Relaxed structures: P4/mmm K2PtCl4(111) on Fd-3m Si(110)

2 cells of K2PtCl4(111) on 6 of Si(110), with [1-10] along [1-1-1]; the film is strained by +4.3% and −4.6% in the plane and +0.1% along its normal. The learned potential PET-MAD placed the film on the substrate, for up to three pairs of terminations. DFT then relaxed up to 6 Å on each side of the interface, with the rest of the substrate held and the rest of the film rigid, and the same atoms of each slab alone.

The interface (48 Cl, 12 H, 24 K, 12 Pt and 144 Si atoms), relaxed in r2SCAN+rVV10:
240
Lattice="7.6806 5.431 0 -7.6806 10.862 0 0 0 56" pbc="T T F"
H 0.008 2.223 6.598
H -1.909 4.58 6.598
H 1.932 4.58 6.598
H 5.772 4.58 6.598
H -3.832 7.654 6.598
H 0.008 7.654 6.598
H 3.848 7.654 6.598
H -5.749 10.012 6.598
H -1.909 10.011 6.598
H 1.932 10.011 6.598
H -3.832 13.085 6.598
H 0.008 13.085 6.598
Si 0.008 1.355 7.814
Si -1.913 5.451 7.813
Si 1.927 5.451 7.813
Si 5.768 5.451 7.813
Si -3.832 6.786 7.814
Si 0.008 6.786 7.814
Si 3.849 6.786 7.814
Si -5.753 10.882 7.813
Si -1.913 10.882 7.813
Si 1.928 10.882 7.813
Si -3.832 12.217 7.814
Si 0.008 12.217 7.814
Si 0.006 2.723 9.714
Si 3.846 2.723 9.714
Si -1.913 4.077 9.712
Si 1.927 4.077 9.712
Si 5.767 4.077 9.712
Si -3.834 8.154 9.714
Si 0.006 8.154 9.714
Si 3.846 8.154 9.714
Si -5.754 9.508 9.712
Si -1.914 9.508 9.712
Si 1.927 9.508 9.712
Si 0.006 13.585 9.714
Si 0.004 1.359 11.626
Si -1.918 5.435 11.627
Si 1.922 5.435 11.627
Si 5.763 5.435 11.627
Si -3.836 6.79 11.626
Si 0.004 6.79 11.626
Si 3.844 6.79 11.626
Si -5.758 10.866 11.627
Si -1.918 10.866 11.627
Si 1.922 10.866 11.627
Si -3.836 12.221 11.626
Si 0.004 12.221 11.626
Si 0 2.716 13.541
Si 3.84 2.716 13.541
Si -1.92 4.073 13.541
Si 1.92 4.073 13.541
Si 5.76 4.073 13.541
Si -3.84 8.147 13.541
Si 0 8.146 13.541
Si 3.84 8.146 13.541
Si -5.76 9.504 13.541
Si -1.92 9.504 13.541
Si 1.92 9.504 13.541
Si 0 13.578 13.541
Si 0 1.358 15.461
Si -1.92 5.431 15.461
Si 1.92 5.431 15.461
Si 5.76 5.431 15.461
Si -3.84 6.789 15.461
Si 0 6.789 15.461
Si 3.84 6.789 15.461
Si -5.76 10.862 15.461
Si -1.92 10.862 15.461
Si 1.92 10.862 15.461
Si -3.84 12.22 15.461
Si 0 12.22 15.461
Si 0 2.716 17.381
Si 3.84 2.715 17.381
Si -1.92 4.073 17.381
Si 1.92 4.073 17.381
Si 5.76 4.073 17.381
Si -3.84 8.147 17.381
Si 0 8.146 17.381
Si 3.84 8.146 17.381
Si -5.76 9.504 17.381
Si -1.92 9.504 17.381
Si 1.92 9.504 17.381
Si 0 13.578 17.381
Si 0 1.358 19.301
Si -1.92 5.431 19.301
Si 1.92 5.431 19.301
Si 5.76 5.431 19.301
Si -3.84 6.789 19.301
Si 0 6.789 19.301
Si 3.84 6.789 19.301
Si -5.76 10.862 19.301
Si -1.92 10.862 19.301
Si 1.92 10.862 19.301
Si -3.84 12.22 19.301
Si 0 12.22 19.301
Si 0 2.716 21.221
Si 3.84 2.715 21.221
Si -1.92 4.073 21.221
Si 1.92 4.073 21.221
Si 5.76 4.073 21.221
Si -3.84 8.147 21.221
Si 0 8.146 21.221
Si 3.84 8.146 21.221
Si -5.76 9.504 21.221
Si -1.92 9.504 21.221
Si 1.92 9.504 21.221
Si 0 13.578 21.221
Si 0 1.358 23.142
Si -1.92 5.431 23.142
Si 1.92 5.431 23.142
Si 5.76 5.431 23.142
Si -3.84 6.789 23.142
Si 0 6.789 23.142
Si 3.84 6.789 23.142
Si -5.76 10.862 23.142
Si -1.92 10.862 23.142
Si 1.92 10.862 23.142
Si -3.84 12.22 23.142
Si 0 12.22 23.142
Si 1.912 4.03 25.015
Si -3.832 8.159 25.03
Si 0.011 13.61 25.009
Si -0.006 2.688 25.101
Si -1.893 4.109 25.128
Si 5.767 4.079 25.059
Si -0.009 8.137 25.094
Si 3.875 8.16 25.06
Si -5.74 9.525 25.082
Si -1.923 9.518 25.076
Si 1.927 9.486 25.062
Si -3.831 13.567 25.081
Si 1.918 5.463 26.887
Si 3.898 6.712 26.909
Si 1.932 10.964 26.933
Si -0.032 12.227 26.879
Si 0.058 1.287 27.009
Si 5.821 5.364 27.025
Si -3.798 6.859 26.971
Si -1.931 10.861 27.021
Si -3.869 12.214 27.018
Si -1.909 5.457 27.111
Si 0.02 6.835 27.067
Si -5.736 10.77 27.09
Si 1.745 9.21 28.408
Si 1.903 3.831 28.5
Si 0.027 13.742 28.627
Si 4.006 2.934 28.813
Si 3.771 8.128 28.766
Si -3.901 8.304 28.821
Si -0.012 2.621 28.949
Si -1.901 3.924 28.909
Si -1.861 9.546 28.978
Si 5.879 4.286 29.108
Si -0.056 8.027 29.156
Si -5.799 9.641 29.181
Cl -3.878 6.677 30.283
Cl 0.24 12.135 30.261
Cl 3.411 6.941 30.488
Cl -3.839 12.852 30.734
Pt -1.12 3.046 30.907
Pt -1.435 10.665 30.958
Cl -3.048 9.461 32.028
K -1.411 6.84 32.088
K 2.214 10.187 32.186
K -5.631 11.134 32.286
K -1.543 14.428 32.3
Cl -0.633 1.347 32.682
Cl -2.437 4.078 32.684
Cl -0.67 11.408 33.294
Cl 3.544 4.394 33.875
Cl -4.205 7.145 33.978
K 4.771 7.081 34.963
K 0.766 4.094 35.212
K -2.811 9.72 35.207
Cl -4.919 12.374 35.225
Cl -1.185 6.971 35.279
Pt -3.075 13.777 35.308
Cl -1.195 15.128 35.337
Pt -3.112 5.668 35.378
Cl 2.686 9.742 35.367
K 0.896 12.399 35.524
Cl -1.973 4.14 36.704
Cl -1.973 12.287 36.704
Cl 2.027 6.62 37.024
Cl -5.653 9.335 37.024
Cl 1.204 3.788 38.433
Pt 3.097 5.113 38.426
Cl 4.986 6.442 38.425
K -0.748 6.472 38.427
Pt -4.584 7.829 38.426
Cl -2.694 9.158 38.425
K 3.096 9.191 38.429
K -4.584 11.907 38.429
Cl 1.204 11.934 38.433
K -0.748 14.619 38.427
Cl 4.161 3.612 39.837
Cl -3.52 6.328 39.837
Cl 0.481 0.66 40.157
Cl 0.481 8.807 40.157
K 1.55 3.232 41.562
K 5.386 5.944 41.56
Cl -0.342 5.975 41.566
Pt 1.55 7.3 41.559
Cl 3.44 8.63 41.558
K -2.295 8.66 41.56
Pt -6.131 10.016 41.559
Cl -4.241 11.345 41.558
K 1.55 11.379 41.562
Cl -0.342 14.121 41.566
Cl 2.614 5.799 42.97
Cl -5.066 8.515 42.97
Cl -1.066 2.848 43.29
Cl -1.066 10.994 43.29
Pt 0.004 1.338 44.68
Cl 1.892 2.682 44.682
K -0.011 5.41 44.714
Cl 5.788 5.431 44.683
Cl -1.893 8.147 44.683
K 3.849 8.143 44.71
Pt 0.004 9.485 44.68
Cl 1.892 10.828 44.682
K -3.832 10.859 44.71
K -0.011 13.556 44.714
Cl 1.058 7.994 46.102
Cl -6.623 10.71 46.102
Cl -2.622 5.051 46.53
Cl -2.622 13.198 46.53
K 2.179 2.211 47.778
K 6.139 5.006 47.782
K -1.542 7.721 47.782
K 2.179 10.357 47.778
Pt -1.53 3.503 47.877
Cl 0.352 4.864 47.881
Cl 4.242 7.609 47.874
Cl -3.439 10.325 47.874
Pt -1.53 11.65 47.877
Cl 0.352 13.01 47.881
Cl -0.478 2.018 49.3
Cl -0.478 10.164 49.3

The strained slab of P4/mmm K2PtCl4(111) alone (48 Cl, 24 K and 12 Pt atoms), relaxed in r2SCAN+rVV10:
84
Lattice="7.6806 5.431 0 -7.6806 10.862 0 0 0 32" pbc="T T F"
Cl -2.563 4.943 6.715
Cl -2.563 13.091 6.715
Pt -1.513 3.461 8.135
Cl 0.391 4.779 8.139
Cl 4.291 7.534 8.139
Cl -3.39 10.25 8.138
Pt -1.514 11.608 8.134
Cl 0.39 12.927 8.138
K 2.463 2.04 8.199
K 6.18 4.671 8.198
K -1.501 7.386 8.198
K 2.463 10.186 8.199
Cl -0.419 1.916 9.485
Cl -0.419 10.062 9.483
Cl 3.586 4.395 9.897
Cl -4.094 7.11 9.897
K 0.786 4.256 11.268
Pt -3.037 5.619 11.309
Cl -1.152 6.959 11.308
K 4.652 6.99 11.268
K -3.029 9.706 11.268
Cl 2.752 9.718 11.311
Cl -4.929 12.433 11.311
K 0.786 12.403 11.267
Pt -3.037 13.765 11.309
Cl -1.152 15.106 11.308
Cl -1.974 4.119 12.707
Cl -1.974 12.266 12.707
Cl 2.026 6.599 13.027
Cl -5.654 9.314 13.027
Cl 1.203 3.766 14.436
Pt 3.096 5.092 14.429
Cl 4.985 6.421 14.428
K -0.749 6.451 14.43
Pt -4.585 7.807 14.429
Cl -2.696 9.137 14.428
K 3.095 9.17 14.432
K -4.585 11.886 14.432
Cl 1.203 11.913 14.436
K -0.749 14.598 14.43
Cl 4.16 3.591 15.84
Cl -3.521 6.306 15.84
Cl 0.48 0.639 16.16
Cl 0.48 8.786 16.16
K 1.549 3.211 17.565
K 5.385 5.923 17.563
Cl -0.343 5.954 17.569
Pt 1.549 7.279 17.562
K -2.296 8.639 17.563
Cl 3.438 8.609 17.561
Pt -6.132 9.995 17.562
Cl -4.242 11.324 17.561
K 1.549 11.357 17.565
Cl -0.343 14.1 17.569
Cl 2.613 5.778 18.973
Cl -5.068 8.494 18.973
Cl -1.067 2.827 19.293
Cl -1.067 10.973 19.293
Pt 0.003 1.317 20.683
Cl 1.891 2.66 20.685
K -0.012 5.389 20.717
Cl 5.787 5.41 20.686
Cl -1.894 8.126 20.686
K 3.848 8.122 20.713
Pt 0.003 9.464 20.683
K -3.833 10.838 20.713
Cl 1.891 10.807 20.685
K -0.012 13.535 20.717
Cl 1.057 7.973 22.106
Cl -6.624 10.689 22.106
Cl -2.623 5.03 22.533
Cl -2.623 13.176 22.533
K 2.178 2.189 23.781
K 6.138 4.985 23.785
K -1.543 7.7 23.785
K 2.178 10.336 23.781
Pt -1.531 3.482 23.88
Cl 0.351 4.842 23.884
Cl 4.241 7.588 23.878
Cl -3.44 10.304 23.878
Pt -1.531 11.629 23.88
Cl 0.351 12.989 23.884
Cl -0.48 1.996 25.303
Cl -0.479 10.143 25.303
